Relaxed structures from a DFT study of an O vacancy near the interface of amorphous SiO2 on amorphous InGaZnO4

They can include metastable forms and reference structures, such as a clean host or a free molecule. Learned potentials proposed many of the starting structures, and made any amorphous part.

A reaction's end (Ga20HIn20O149Si35Zn20, charge +1), relaxed in r2SCAN:
245
Lattice="11 0 0 0 11 0 0 0 26.3236" pbc="T T T"
O 6.868 4.497 0.041
O 7.584 9.908 0.145
Si 9.278 10.006 0.086
O 9.722 0.498 0.308
O 6.691 1.837 0.383
O 4.605 3.709 0.519
O 1.502 7.441 0.497
Zn 8.822 2.09 0.605
Zn 0.399 5.755 0.619
Ga 6.258 0.102 0.723
O 2.149 2.47 0.743
O 2.105 10.405 0.808
In 5.352 5.758 0.904
O 9.491 6.043 0.946
O 6.564 7.447 1.141
O 9.949 9.022 1.212
In 8.555 7.55 1.903
Ga 0.894 8.672 1.919
Zn 2.963 3.854 2.001
In 1.895 0.963 2.215
O 9.03 3.196 2.16
O 1.032 4.703 2.2
O 6.04 10.742 2.484
O 4.282 5.361 2.667
Zn 4.621 9.333 2.738
O 2.696 8.415 2.829
Ga 10.667 3.574 2.869
O 10.939 7.426 3.081
O 0.727 10.207 3.136
O 5.985 2.82 3.152
O 0.418 1.97 3.304
O 3.506 10.892 3.332
O 3.115 2.505 3.45
Zn 7.844 2.471 3.474
Zn 3.651 6.952 3.747
O 8.133 8.527 3.68
Ga 5.555 4.492 3.782
O 7.014 5.616 3.902
Zn 0.781 5.873 3.933
Zn 7.394 10.275 3.879
In 5.02 1.185 4.011
O 8.543 0.815 4.238
Ga 2.236 9.804 4.154
O 5.119 8.175 4.275
O 10.344 4.491 4.504
In 10.631 0.591 4.669
In 9.946 8.157 4.777
O 2.409 6.107 4.94
Zn 6.819 7.383 4.896
Ga 2.552 2.196 5.19
O 6.14 10.863 5.278
O 1.742 0.546 5.396
O 4.764 4.573 5.445
In 8.391 4.93 5.385
O 7.281 3.142 5.566
O 2.664 8.994 5.713
O 10.581 9.812 5.753
O 4.256 1.88 5.917
O 8.588 6.947 5.857
Zn 5.009 9.294 5.98
O 0.19 6.985 6.095
O 10.103 1.847 6.319
O 1.861 3.55 6.288
Zn 10.863 3.641 6.349
Ga 3.16 4.974 6.296
In 7.923 1.239 6.366
Ga 1.89 7.517 6.52
Ga 5.639 3.509 6.735
O 6.214 7.939 6.946
O 9.447 4.768 7.292
In 2.003 10.483 7.256
O 3.026 6.39 7.448
Ga 10.006 6.618 7.507
O 8.19 10.497 7.456
O 6.138 1.831 7.614
O 6.598 4.917 7.647
Zn 10.054 9.805 7.628
O 4.247 10.148 7.586
Ga 4.506 0.971 7.663
O 4.004 3.899 7.896
Ga 7.52 8.834 7.878
O 2.744 1.264 8.205
O 1.565 8.616 8.171
O 9.213 8.114 8.287
Zn 10.354 1.651 8.355
Ga 2.384 3.034 8.443
Zn 5.672 6.614 8.368
O 8.488 2.233 8.466
O 0.316 10.987 8.464
Ga 7.971 4.047 8.596
O 0.548 3.247 8.756
O 0.371 6.152 8.773
Ga 6.82 1.492 9.417
In 2.288 6.973 9.403
O 4.355 7.648 9.493
O 6.85 9.126 9.587
O 5.037 0.735 9.701
Ga 10.784 4.68 9.672
In 4.766 9.63 9.744
Zn 4.825 4.115 9.826
O 6.617 3.329 9.92
O 8.948 4.918 9.932
Zn 0.931 9.677 9.984
O 3.118 3.058 10.241
O 6.312 6.158 10.414
O 3.501 5.575 10.582
O 2.85 10.148 10.752
O 7.681 0.742 10.871
In 8.381 9.673 10.858
O 10.33 10.369 10.881
In 3.163 1.155 10.982
O 1.393 8.037 11.085
Ga 7.953 5.902 11.207
O 0.543 5.014 11.333
Ga 4.798 6.764 11.301
O 9.79 2.562 11.429
Zn 2.366 4.296 11.527
O 9.003 7.346 11.667
Ga 10.593 0.94 11.839
In 7.753 2.734 11.779
O 1.292 1.633 11.977
O 4.781 8.537 12.034
O 5.734 2.574 12.367
In 0.149 6.966 12.357
Zn 10.57 3.898 12.622
O 7.646 4.705 12.584
In 2.713 8.978 12.714
O 7.59 9.525 12.78
O 3.626 1.172 13.071
O 4.603 5.769 13.07
O 9.957 0.114 13.444
O 2.213 6.916 13.383
Si 5.136 1.59 13.545
O 2.483 4.214 13.463
Zn 8.54 7.976 13.54
Ga 5.789 9.249 13.499
Zn 7.935 0.278 13.607
O 5.957 0.184 13.654
O 10.269 5.566 13.67
O 10.425 8.452 13.749
O 1.404 10.205 13.781
In 6 4.272 13.895
Si 3.147 5.675 13.872
In 1.912 2.087 13.984
O 8.227 2.161 13.989
O 10.87 2.754 14.155
Si 10.87 9.95 14.184
O 6.706 7.844 14.421
O 4.12 9.266 14.5
O 5.136 2.577 14.802
Si 9.463 2.616 14.959
Si 9.779 5.509 15.207
O 9.077 4.092 15.525
O 6.371 5.384 15.528
O 3.447 5.711 15.469
O 8.696 6.709 15.465
Si 7.043 6.803 15.635
O 10.452 10.14 15.768
O 2.071 2.056 15.984
Si 4.103 9.739 16.059
O 9.702 1.651 16.231
O 0.068 5.682 16.165
O 5.426 10.644 16.286
O 2.794 10.571 16.497
O 7.961 10.773 16.551
Si 9.549 0.115 16.686
O 4.521 3.818 17.025
Si 3.668 5.167 16.971
Si 2.505 1.043 17.119
O 6.678 7.467 17.067
O 4.239 8.512 17.088
Si 6.562 0.204 17.262
O 6.39 1.817 17.404
O 2.184 4.892 17.61
Si 0.687 5.511 17.623
Si 5.037 2.573 17.863
Si 5.276 7.561 17.872
O 3.816 1.52 17.984
O 4.469 6.169 17.963
O 9.96 10.989 18.243
O 1.406 0.967 18.318
O 0.743 6.998 18.276
O 10.744 4.565 18.563
O 6.45 10.588 18.757
Si 0.061 0.735 19.154
O 5.712 8.124 19.34
O 5.311 3.102 19.399
O 2.708 8.217 19.633
O 10.507 2.169 19.673
Si 1.338 7.37 19.711
H 2.679 2.84 19.752
Si 10.59 3.744 19.949
Si 5.893 9.637 19.928
O 2.899 3.519 20.419
O 1.716 5.988 20.486
O 4.402 10.037 20.459
O 0.349 10.88 20.477
O 0.283 8.231 20.582
Si 4.627 3.727 20.678
O 9.263 4.209 20.777
O 4.749 5.312 20.832
Si 3.388 8.886 20.955
Si 1.53 4.509 21.061
O 6.812 9.76 21.241
Si 0.639 9.6 21.396
O 4.077 7.705 21.836
O 2.205 9.566 21.816
O 4.957 2.947 22.025
Si 4.889 6.344 22.09
Si 8.857 3.932 22.327
O 6.457 6.657 22.281
O 7.545 3.003 22.444
O 1.915 4.577 22.614
O 10.787 9.669 22.738
O 8.785 7.955 22.829
Si 6.771 10.306 22.785
O 6.102 0.787 22.884
Si 6.143 2.383 22.999
O 10.197 3.342 23.015
O 8.554 5.335 23.131
Si 7.755 6.783 23.217
O 8.337 10.539 23.166
O 4.3 5.515 23.368
Si 9.389 9.35 23.439
O 6.07 9.249 23.762
Si 2.835 5.008 23.893
O 5.816 2.893 24.493
Si 10.546 3.352 24.621
O 2.247 6.325 24.645
O 2.892 3.654 24.777
O 7.413 6.838 24.803
O 0.703 2.255 24.857
O 9.655 9.243 25.017
O 2.984 0.886 25.119
O 2.786 9.045 25.056
O 10.892 4.838 25.206
O 9.08 3.104 25.302
Si 2.217 2.311 25.455
In 8.661 5.217 25.621
In 6.098 8.42 25.625
Si 2.681 7.527 25.67
Si 3.131 10.428 25.883
Si 5.936 3.172 26.094
O 4.234 7.195 26.12
O 4.746 10.239 26.32

A reaction's end (Ga20HIn20O149Si35Zn20, charge +1), relaxed in r2SCAN:
245
Lattice="11 0 0 0 11 0 0 0 26.3236" pbc="T T T"
O 6.87 4.505 0.051
Si 9.278 10.023 0.083
O 7.586 9.931 0.161
O 9.73 0.519 0.264
O 6.698 1.855 0.383
O 4.603 3.724 0.516
O 1.514 7.476 0.521
Zn 8.824 2.106 0.559
Zn 0.428 5.785 0.616
Ga 6.255 0.123 0.727
O 2.132 2.495 0.727
O 2.125 10.435 0.813
In 5.361 5.772 0.92
O 9.527 6.051 0.988
O 6.611 7.437 1.135
O 9.956 9.054 1.217
In 8.59 7.57 1.929
Ga 0.897 8.696 1.938
Zn 2.961 3.873 1.994
O 9.038 3.205 2.119
In 1.901 0.99 2.211
O 1.037 4.723 2.196
O 6.033 10.757 2.485
O 4.282 5.377 2.671
O 2.69 8.441 2.847
Zn 4.609 9.357 2.756
Ga 10.665 3.593 2.853
O 5.988 2.838 3.144
O 10.927 7.453 3.093
O 0.727 10.236 3.136
O 0.417 1.992 3.299
O 3.504 10.917 3.344
O 3.116 2.524 3.443
Zn 7.85 2.486 3.443
O 8.133 8.546 3.695
Ga 5.553 4.505 3.788
Zn 3.644 6.97 3.754
O 7.012 5.628 3.904
Zn 0.768 5.89 3.937
Zn 7.392 10.293 3.878
In 5.026 1.205 4.014
O 8.543 0.836 4.224
Ga 2.229 9.839 4.171
O 5.117 8.188 4.277
O 10.332 4.503 4.49
In 10.628 0.609 4.664
In 9.94 8.174 4.801
O 2.401 6.118 4.936
Zn 6.816 7.393 4.901
Ga 2.552 2.209 5.186
O 6.142 10.879 5.278
O 1.74 0.559 5.395
O 4.76 4.586 5.447
In 8.383 4.936 5.392
O 7.271 3.15 5.562
O 2.655 9.006 5.719
O 10.59 9.832 5.759
O 4.256 1.895 5.915
O 8.582 6.953 5.863
Zn 5.012 9.306 5.984
O 0.186 6.992 6.1
O 10.1 1.859 6.315
O 1.855 3.561 6.277
Zn 10.861 3.651 6.342
Ga 3.151 4.982 6.293
In 7.919 1.252 6.361
Ga 1.885 7.528 6.525
Ga 5.631 3.515 6.736
O 6.214 7.945 6.945
O 9.448 4.773 7.291
In 1.996 10.491 7.262
O 3.016 6.395 7.447
O 8.186 10.5 7.44
Ga 10.005 6.622 7.516
O 6.133 1.836 7.614
O 6.598 4.919 7.648
Zn 10.05 9.821 7.633
O 4.244 10.152 7.585
Ga 4.504 0.973 7.667
O 3.998 3.906 7.897
Ga 7.52 8.839 7.878
O 2.74 1.271 8.195
O 1.563 8.622 8.18
O 9.215 8.123 8.286
Zn 10.353 1.661 8.355
Zn 5.68 6.614 8.371
O 8.486 2.235 8.458
Ga 2.385 3.038 8.451
O 0.312 10.996 8.473
Ga 7.967 4.046 8.602
O 0.55 3.253 8.754
O 0.37 6.158 8.779
Ga 6.815 1.492 9.414
In 2.292 6.972 9.405
O 4.359 7.641 9.487
O 6.852 9.126 9.588
O 5.031 0.733 9.697
Ga 10.787 4.683 9.674
In 4.766 9.625 9.747
Zn 4.828 4.111 9.832
O 6.619 3.326 9.923
O 8.951 4.912 9.934
Zn 0.932 9.669 9.991
O 3.12 3.05 10.245
O 6.318 6.151 10.416
O 3.503 5.569 10.581
O 2.85 10.142 10.751
O 7.679 0.733 10.856
In 8.379 9.673 10.868
O 10.333 10.356 10.891
In 3.161 1.147 10.991
O 1.4 8.026 11.093
Ga 7.955 5.886 11.217
O 0.547 5.004 11.334
Ga 4.802 6.755 11.302
O 9.789 2.541 11.435
Zn 2.371 4.29 11.533
O 9.006 7.33 11.673
In 7.754 2.707 11.792
Ga 10.598 0.923 11.855
O 1.293 1.627 11.989
O 4.789 8.531 12.017
O 5.732 2.554 12.362
In 0.154 6.953 12.365
Zn 10.581 3.876 12.618
O 7.644 4.684 12.586
In 2.719 8.963 12.718
O 7.601 9.517 12.794
O 3.627 1.15 13.075
O 4.605 5.756 13.068
O 2.216 6.898 13.394
O 9.956 0.097 13.459
Si 5.136 1.574 13.545
O 2.487 4.198 13.466
Zn 8.545 7.958 13.542
Ga 5.797 9.231 13.489
O 5.96 0.17 13.653
Zn 7.937 0.255 13.671
O 10.269 5.544 13.664
O 10.429 8.434 13.762
O 1.402 10.189 13.776
In 5.995 4.257 13.897
Si 3.153 5.657 13.88
In 1.919 2.072 14
O 8.231 2.147 14.006
O 10.873 2.743 14.16
Si 10.873 9.933 14.197
O 6.7 7.811 14.404
O 4.135 9.222 14.481
O 5.133 2.565 14.798
Si 9.471 2.603 14.971
Si 9.778 5.496 15.198
O 9.085 4.08 15.539
O 6.377 5.356 15.537
O 3.468 5.674 15.473
O 8.693 6.694 15.451
Si 7.041 6.781 15.625
O 10.451 10.127 15.781
O 2.05 2.016 15.998
Si 4.111 9.7 16.04
O 9.717 1.643 16.246
O 0.059 5.69 16.16
O 5.432 10.607 16.27
O 2.785 10.517 16.426
O 7.951 10.786 16.513
Si 9.541 0.104 16.692
Si 3.668 5.138 16.985
Si 2.501 0.97 17.101
O 4.462 3.758 17.058
O 6.693 7.449 17.059
O 4.248 8.478 17.076
Si 6.551 0.197 17.25
O 6.366 1.802 17.422
O 2.171 4.943 17.614
Si 0.678 5.539 17.617
O 3.83 1.395 17.94
Si 4.983 2.516 17.91
Si 5.289 7.535 17.865
O 4.502 6.135 17.958
O 1.381 0.801 18.262
O 0.669 7.014 18.288
O 9.905 10.968 18.262
O 10.732 4.567 18.56
O 6.474 10.555 18.738
Si 0.064 0.673 19.138
O 5.727 8.102 19.331
O 5.266 3.04 19.435
O 10.543 2.147 19.621
O 2.663 8.227 19.597
Si 1.292 7.382 19.717
Si 10.807 3.685 19.907
Si 5.895 9.622 19.911
H 8.507 4.256 20.094
O 4.397 10.018 20.417
O 2.892 3.627 20.53
O 1.654 6.016 20.502
O 0.31 10.886 20.508
O 0.247 8.253 20.59
Si 4.513 3.701 20.682
O 9.236 4.126 20.724
O 4.918 5.271 20.812
Si 3.377 8.874 20.911
Si 1.655 4.517 21.082
O 6.798 9.756 21.238
Si 0.639 9.604 21.413
O 4.07 7.676 21.763
O 2.212 9.557 21.797
O 4.92 2.921 22.036
Si 4.896 6.325 22.04
O 6.439 6.708 22.32
O 7.509 2.977 22.408
Si 8.799 3.901 22.399
O 1.756 4.676 22.687
O 8.801 7.958 22.824
O 10.817 9.667 22.776
Si 6.782 10.298 22.781
O 6.098 0.768 22.914
Si 6.084 2.366 22.994
O 10.191 3.357 22.961
O 8.536 5.352 23.041
O 8.355 10.544 23.135
Si 7.752 6.808 23.219
O 4.244 5.516 23.305
Si 9.4 9.355 23.439
O 6.119 9.229 23.772
Si 2.795 5.035 23.886
O 5.83 2.905 24.492
Si 10.551 3.389 24.589
O 2.265 6.337 24.706
O 0.699 2.29 24.826
O 2.892 3.67 24.759
O 7.459 6.824 24.812
O 9.629 9.237 25.022
O 2.978 0.908 25.109
O 2.796 9.066 25.064
O 9.068 3.133 25.238
O 10.87 4.872 25.189
Si 2.215 2.336 25.439
In 6.125 8.43 25.643
In 8.67 5.237 25.681
Si 2.7 7.556 25.698
Si 3.14 10.456 25.88
Si 5.933 3.185 26.094
O 4.256 7.234 26.153
O 4.758 10.27 26.303

A reaction's end (Ga20HIn20O149Si35Zn20, charge +1), relaxed in r2SCAN:
245
Lattice="11 0 0 0 11 0 0 0 26.3236" pbc="T T T"
O 6.854 4.513 0.025
O 4.74 10.254 0.003
Si 9.276 10.029 0.102
O 7.583 9.929 0.151
O 9.717 0.518 0.351
O 6.675 1.857 0.376
O 4.59 3.73 0.504
O 1.504 7.447 0.506
Zn 8.8 2.107 0.62
Zn 0.399 5.759 0.628
Ga 6.251 0.122 0.724
O 2.141 2.477 0.733
O 2.098 10.414 0.808
In 5.354 5.77 0.912
O 9.495 6.043 0.964
O 6.568 7.459 1.147
O 9.948 9.026 1.208
In 8.56 7.556 1.913
Ga 0.892 8.677 1.928
Zn 2.963 3.859 1.996
In 1.889 0.972 2.213
O 9.019 3.211 2.174
O 1.031 4.706 2.204
O 6.04 10.753 2.483
O 4.282 5.366 2.669
Zn 4.621 9.341 2.74
O 2.692 8.422 2.832
Ga 10.662 3.58 2.875
O 10.935 7.433 3.086
O 0.724 10.214 3.138
O 5.981 2.826 3.151
O 0.412 1.975 3.305
O 3.503 10.898 3.328
O 3.111 2.509 3.445
Zn 7.841 2.479 3.491
Zn 3.647 6.959 3.749
O 8.134 8.533 3.688
Ga 5.554 4.497 3.784
O 7.013 5.62 3.906
Zn 0.776 5.878 3.94
Zn 7.391 10.28 3.881
In 5.02 1.189 4.009
O 8.543 0.817 4.244
Ga 2.235 9.815 4.158
O 5.118 8.178 4.271
O 10.343 4.496 4.51
In 10.631 0.593 4.67
In 9.946 8.162 4.787
O 2.409 6.109 4.939
Zn 6.818 7.386 4.899
Ga 2.552 2.198 5.188
O 6.134 10.864 5.276
O 1.744 0.546 5.393
O 4.765 4.575 5.447
In 8.389 4.934 5.393
O 7.283 3.141 5.563
O 2.662 8.994 5.713
O 10.591 9.814 5.76
O 4.257 1.884 5.914
O 8.587 6.95 5.862
Zn 5.008 9.294 5.979
O 0.191 6.984 6.098
O 10.108 1.846 6.322
O 1.862 3.55 6.285
Ga 3.159 4.973 6.295
In 7.928 1.24 6.371
Zn 10.864 3.641 6.353
Ga 1.891 7.518 6.522
Ga 5.636 3.506 6.735
O 6.214 7.935 6.942
O 9.448 4.768 7.296
In 1.998 10.481 7.257
O 3.024 6.387 7.448
O 8.189 10.489 7.447
Ga 10.01 6.616 7.512
O 6.137 1.827 7.612
O 6.603 4.911 7.645
Zn 10.054 9.806 7.633
O 4.245 10.142 7.585
Ga 4.506 0.964 7.66
O 4.005 3.897 7.897
Ga 7.521 8.827 7.875
O 2.744 1.261 8.196
O 1.568 8.612 8.175
O 9.216 8.112 8.291
Zn 10.357 1.649 8.361
Ga 2.388 3.029 8.445
Zn 5.678 6.605 8.368
O 8.489 2.227 8.46
O 0.316 10.983 8.473
Ga 7.972 4.04 8.6
O 0.552 3.245 8.753
O 0.374 6.15 8.777
Ga 6.816 1.486 9.414
In 2.295 6.966 9.404
O 4.362 7.635 9.489
O 6.852 9.117 9.585
O 5.035 0.727 9.695
Ga 10.789 4.676 9.673
In 4.768 9.619 9.742
Zn 4.829 4.104 9.831
O 6.621 3.321 9.921
O 8.954 4.901 9.938
Zn 0.935 9.665 9.99
O 3.121 3.045 10.242
O 6.321 6.146 10.416
O 3.507 5.564 10.582
O 2.855 10.135 10.751
O 7.682 0.729 10.856
In 8.382 9.668 10.857
O 10.335 10.35 10.892
In 3.167 1.141 10.984
O 1.401 8.022 11.089
Ga 7.958 5.883 11.216
O 0.548 4.998 11.334
Ga 4.806 6.75 11.302
O 9.793 2.534 11.436
Zn 2.372 4.285 11.528
O 9.011 7.325 11.668
In 7.758 2.707 11.788
Ga 10.601 0.916 11.856
O 1.298 1.616 11.983
O 4.791 8.524 12.024
O 5.738 2.551 12.358
In 0.156 6.948 12.361
Zn 10.578 3.873 12.619
O 7.647 4.681 12.588
In 2.723 8.959 12.717
O 7.602 9.515 12.783
O 3.634 1.147 13.069
O 4.61 5.754 13.071
O 2.218 6.897 13.388
O 9.963 0.09 13.461
Si 5.143 1.571 13.54
O 2.491 4.197 13.461
Zn 8.549 7.96 13.534
Ga 5.802 9.228 13.493
Zn 7.942 0.254 13.649
O 5.965 0.166 13.653
O 10.264 5.542 13.662
O 10.431 8.426 13.762
O 1.407 10.178 13.782
In 6.003 4.256 13.901
Si 3.155 5.656 13.876
In 1.924 2.071 13.988
O 8.238 2.14 14.006
O 10.879 2.736 14.156
Si 10.876 9.925 14.2
O 6.722 7.817 14.409
O 4.141 9.222 14.492
O 5.143 2.562 14.793
Si 9.479 2.592 14.972
Si 9.781 5.487 15.2
O 9.096 4.07 15.54
O 6.374 5.368 15.536
O 3.456 5.683 15.472
O 8.705 6.686 15.474
Si 7.052 6.786 15.633
O 10.455 10.111 15.785
O 2.077 2.042 15.982
Si 4.117 9.712 16.048
O 0.083 5.677 16.144
O 9.731 1.628 16.243
O 5.444 10.61 16.274
O 2.792 10.536 16.436
O 7.964 10.776 16.547
Si 9.555 0.093 16.703
O 4.484 3.768 17.032
Si 3.684 5.143 16.976
Si 2.517 1.001 17.094
O 6.692 7.467 17.059
O 4.242 8.495 17.097
Si 6.559 0.203 17.259
O 6.38 1.808 17.421
O 2.194 4.94 17.633
Si 0.691 5.503 17.599
O 3.847 1.415 17.933
Si 5.003 2.534 17.899
Si 5.292 7.544 17.869
O 4.503 6.144 17.954
O 1.389 0.864 18.253
O 0.713 6.995 18.268
O 9.948 10.958 18.269
O 10.746 4.62 18.579
O 6.459 10.565 18.749
Si 0.063 0.763 19.121
O 5.715 8.108 19.343
O 5.257 3.076 19.417
O 10.479 2.206 19.556
O 2.688 8.182 19.627
Si 1.237 7.52 19.651
Si 10.593 3.75 19.933
Si 5.896 9.626 19.92
O 4.392 10.014 20.439
O 0.366 0.037 20.529
O 2.894 3.723 20.47
O 0.207 8.422 20.478
Si 4.533 3.753 20.663
O 1.424 6.162 20.741
O 9.281 4.22 20.778
O 4.909 5.326 20.806
Si 3.388 8.873 20.943
Si 1.565 4.363 21.09
O 6.794 9.758 21.247
Si 0.626 9.725 21.391
H 1.355 6.511 21.647
O 4.031 7.665 21.816
O 2.187 9.547 21.79
O 4.91 2.969 22.018
Si 4.913 6.331 22.068
Si 8.838 3.947 22.319
O 6.442 6.739 22.349
O 7.517 3.038 22.43
O 1.769 4.691 22.662
O 10.792 9.709 22.74
O 8.813 7.979 22.839
Si 6.76 10.335 22.781
O 6.092 0.813 22.86
Si 6.102 2.415 22.965
O 10.167 3.343 23.02
O 8.552 5.361 23.115
O 8.333 10.568 23.146
Si 7.773 6.814 23.236
O 4.258 5.495 23.315
Si 9.388 9.391 23.442
O 6.072 9.291 23.781
Si 2.809 5.015 23.893
O 5.8 2.906 24.478
Si 10.529 3.359 24.623
O 2.872 3.646 24.747
O 2.255 6.342 24.654
O 7.458 6.872 24.827
O 0.685 2.257 24.852
O 9.663 9.299 25.017
O 2.969 0.888 25.111
O 2.783 9.053 25.059
O 10.885 4.845 25.206
O 9.069 3.116 25.316
Si 2.201 2.311 25.447
In 8.661 5.226 25.637
In 6.109 8.438 25.634
Si 2.687 7.539 25.685
Si 3.127 10.438 25.886
Si 5.919 3.188 26.074
O 4.242 7.21 26.125

A reaction's end (Ga20HIn20O149Si35Zn20, charge +1), relaxed in r2SCAN:
245
Lattice="11 0 0 0 11 0 0 0 26.3236" pbc="T T T"
O 6.888 4.532 0.03
O 4.775 10.294 0.001
Si 9.301 10.055 0.093
O 7.609 9.962 0.163
O 9.756 0.543 0.322
O 6.715 1.883 0.395
O 4.627 3.756 0.533
O 1.526 7.489 0.537
Zn 8.841 2.134 0.585
Zn 0.443 5.782 0.604
Ga 6.276 0.151 0.735
O 2.151 2.508 0.729
O 2.14 10.453 0.82
In 5.405 5.795 0.944
O 9.542 6.052 0.965
O 6.653 7.458 1.144
O 9.979 9.059 1.204
In 8.632 7.569 1.932
Ga 0.897 8.706 1.943
Zn 2.983 3.887 1.994
In 1.908 1.005 2.215
O 9.045 3.222 2.154
O 1.051 4.734 2.201
O 6.046 10.771 2.49
O 4.298 5.393 2.68
Zn 4.615 9.37 2.745
Ga 10.68 3.606 2.866
O 2.691 8.45 2.851
O 10.919 7.461 3.095
O 0.731 10.246 3.14
O 5.997 2.843 3.153
O 0.435 2.007 3.316
O 3.513 10.925 3.346
O 3.131 2.534 3.444
Zn 7.858 2.491 3.464
O 8.147 8.547 3.697
Ga 5.559 4.509 3.795
Zn 3.651 6.981 3.754
O 7.02 5.63 3.911
Zn 0.777 5.903 3.935
Zn 7.4 10.292 3.877
In 5.037 1.208 4.016
O 8.551 0.833 4.231
Ga 2.237 9.847 4.171
O 5.126 8.2 4.268
O 10.345 4.517 4.502
In 10.636 0.613 4.665
In 9.945 8.181 4.813
O 2.408 6.128 4.938
Zn 6.823 7.397 4.894
Ga 2.56 2.214 5.182
O 6.152 10.882 5.282
O 1.75 0.563 5.396
In 8.391 4.939 5.397
O 4.767 4.589 5.453
O 7.28 3.15 5.568
O 2.659 9.009 5.718
O 10.598 9.839 5.769
O 4.263 1.898 5.918
O 8.588 6.956 5.874
Zn 5.018 9.307 5.978
O 0.192 6.996 6.105
O 10.106 1.863 6.315
O 1.865 3.562 6.279
Zn 10.869 3.655 6.341
Ga 3.157 4.985 6.292
In 7.924 1.246 6.363
Ga 1.892 7.53 6.523
Ga 5.634 3.51 6.738
O 6.213 7.939 6.938
O 9.453 4.771 7.297
In 1.998 10.491 7.259
O 3.021 6.395 7.447
O 8.183 10.496 7.449
Ga 10.007 6.623 7.517
O 6.139 1.832 7.616
Zn 10.049 9.825 7.643
O 4.249 10.148 7.581
Ga 4.511 0.969 7.664
O 6.603 4.913 7.651
O 4.006 3.908 7.901
Ga 7.521 8.83 7.872
O 2.749 1.268 8.201
O 1.57 8.621 8.181
Zn 10.362 1.662 8.35
O 9.218 8.124 8.293
Ga 2.394 3.037 8.45
Zn 5.675 6.606 8.364
O 8.492 2.224 8.46
O 0.32 10.999 8.471
Ga 7.97 4.035 8.601
O 0.559 3.251 8.751
O 0.367 6.158 8.784
Ga 6.824 1.475 9.415
In 2.292 6.965 9.403
O 4.361 7.631 9.488
O 6.846 9.104 9.582
O 5.039 0.72 9.695
Ga 10.784 4.676 9.668
In 4.765 9.615 9.736
Zn 4.837 4.108 9.834
O 6.625 3.311 9.925
O 8.95 4.898 9.936
Zn 0.935 9.655 9.982
O 3.13 3.043 10.246
O 6.301 6.122 10.418
O 3.493 5.563 10.581
O 2.851 10.127 10.743
O 7.684 0.713 10.861
In 8.377 9.64 10.859
O 10.328 10.332 10.869
In 3.161 1.134 10.974
O 1.396 8.013 11.09
Ga 7.943 5.866 11.214
O 0.544 4.985 11.33
Ga 4.793 6.743 11.303
O 9.784 2.527 11.424
Zn 2.371 4.277 11.528
O 8.993 7.313 11.658
Ga 10.589 0.904 11.825
In 7.75 2.697 11.79
O 1.286 1.607 11.968
O 4.774 8.512 12.029
In 0.146 6.928 12.348
O 5.729 2.532 12.359
Zn 10.584 3.849 12.613
O 7.63 4.67 12.589
In 2.708 8.945 12.713
O 7.583 9.492 12.781
O 3.621 1.13 13.062
O 4.592 5.738 13.069
O 9.945 0.077 13.425
O 2.2 6.881 13.389
Si 5.128 1.553 13.54
O 2.474 4.181 13.462
Zn 8.529 7.936 13.528
Ga 5.779 9.212 13.499
Zn 7.924 0.239 13.623
O 10.248 5.517 13.647
O 5.947 0.147 13.654
O 10.417 8.41 13.728
O 1.39 10.172 13.768
In 5.98 4.239 13.894
Si 3.138 5.641 13.876
In 1.911 2.047 13.979
O 8.225 2.121 13.999
O 10.867 2.712 14.156
Si 10.855 9.909 14.162
O 6.692 7.79 14.398
O 4.112 9.207 14.499
O 5.123 2.545 14.793
Si 9.465 2.569 14.967
Si 9.763 5.466 15.183
O 8.683 6.665 15.446
O 9.086 4.046 15.541
O 6.362 5.339 15.536
O 3.447 5.668 15.471
Si 7.03 6.762 15.622
O 10.41 10.08 15.739
O 2.078 2.018 15.972
O 0.059 5.663 16.13
Si 4.082 9.69 16.057
O 9.706 1.597 16.239
O 5.397 10.607 16.273
O 2.758 10.509 16.464
O 7.919 10.759 16.51
Si 9.512 0.05 16.662
O 4.438 3.746 17.044
Si 3.661 5.134 16.98
O 6.682 7.446 17.047
Si 2.492 0.985 17.101
O 4.233 8.474 17.102
Si 6.525 0.184 17.249
O 6.349 1.79 17.418
O 2.163 4.964 17.627
Si 0.669 5.547 17.589
Si 4.976 2.517 17.907
Si 5.287 7.522 17.869
O 3.812 1.403 17.96
O 4.504 6.119 17.953
O 1.333 0.885 18.237
O 0.623 7.029 18.245
O 9.915 10.861 18.218
O 10.724 4.575 18.537
O 6.445 10.54 18.736
Si 0.008 0.671 19.08
O 5.73 8.078 19.338
O 5.277 3.068 19.418
O 10.322 2.11 19.476
O 2.643 8.091 19.646
Si 10.324 3.653 19.748
Si 1.194 7.391 19.694
Si 5.871 9.604 19.909
O 4.352 9.967 20.381
O 2.932 3.704 20.482
O 1.359 5.965 20.474
O 0.19 8.339 20.521
O 0.31 10.971 20.487
Si 4.571 3.743 20.675
O 9.182 4.179 20.732
H 0.562 3.675 20.837
O 4.914 5.32 20.84
Si 3.351 8.829 20.918
Si 1.789 4.599 21.133
O 6.753 9.766 21.245
Si 0.612 9.666 21.375
O 4.047 7.671 21.822
O 2.18 9.555 21.759
O 4.944 2.966 22.034
Si 4.946 6.358 22.083
Si 8.828 3.944 22.324
O 6.48 6.774 22.307
O 7.54 3.002 22.464
O 1.892 4.769 22.703
O 10.802 9.738 22.741
O 8.837 7.992 22.828
Si 6.757 10.326 22.784
O 6.082 0.8 22.895
Si 6.113 2.4 22.998
O 10.199 3.389 22.977
O 8.554 5.371 23.068
O 8.334 10.57 23.124
Si 7.795 6.832 23.214
O 4.354 5.543 23.378
Si 9.401 9.405 23.431
O 6.097 9.271 23.791
Si 2.904 5.061 23.952
O 5.815 2.908 24.503
Si 10.566 3.407 24.587
O 0.728 2.313 24.817
O 2.938 3.669 24.768
O 2.335 6.343 24.757
O 7.482 6.87 24.806
O 9.659 9.31 25.011
O 2.995 0.917 25.111
O 2.82 9.079 25.083
O 10.907 4.892 25.176
O 9.106 3.15 25.28
Si 2.234 2.343 25.443
In 8.689 5.257 25.639
Si 2.735 7.581 25.742
In 6.159 8.454 25.653
Si 3.162 10.473 25.892
Si 5.949 3.209 26.095
O 4.287 7.275 26.211
